Relaxed crystal structures

PtAu2Te6 (P-31m), relaxed in r2SCAN+rVV10:
{"group": "P-31m", "cell": {"a": 7.176, "c": 5.147}, "sites": [["Pt", "1a", 0, 0, 0], ["Au", "2c", "1/3", "2/3", 0], ["Te", "6k", 0.3192, 0, 0.2784]]}

HgPt2Te2 (R-3m), relaxed in r2SCAN+rVV10:
{"group": "R-3m", "cell": {"a": 3.997, "c": 24.631}, "sites": [["Hg", "3a", 0, 0, 0], ["Pt", "6c", 0, 0, 0.3948], ["Te", "6c", 0, 0, 0.221]]}

Pt2SbTe (R3m), relaxed in r2SCAN+rVV10:
{"group": "R3m", "cell": {"a": 3.958, "c": 19.857}, "sites": [["Pt", "3a", 0, 0, 0.3733], ["Pt", "3a", 0, 0, 0.6321], ["Te", "3a", 0, 0, 0.1038], ["Sb", "3a", 0, 0, 0.9041]]}

Pt2SbTe (R-3m), relaxed in r2SCAN+rVV10:
{"group": "R-3m", "cell": {"a": 3.95, "c": 40.01}, "sites": [["Pt", "6c", 0, 0, 0.064], ["Pt", "6c", 0, 0, 0.4344], ["Sb", "6c", 0, 0, 0.3009], ["Te", "6c", 0, 0, 0.2013]]}

Pt3SbTe2 (P-3m1), relaxed in r2SCAN+rVV10:
{"group": "P-3m1", "cell": {"a": 3.955, "c": 20.051}, "sites": [["Pt", "2d", "1/3", "2/3", 0.0367], ["Pt", "2d", "1/3", "2/3", 0.2943], ["Pt", "2c", 0, 0, 0.3687], ["Te", "2c", 0, 0, 0.0998], ["Te", "2d", "1/3", "2/3", 0.5694], ["Sb", "2d", "1/3", "2/3", 0.7666]]}

Pt2SbTe2 (R3m), relaxed in r2SCAN+rVV10:
{"group": "R3m", "cell": {"a": 4.068, "c": 25.232}, "sites": [["Pt", "3a", 0, 0, 0.0575], ["Pt", "3a", 0, 0, 0.9442], ["Sb", "3a", 0, 0, 0.3342], ["Te", "3a", 0, 0, 0.7756], ["Te", "3a", 0, 0, 0.5591]]}
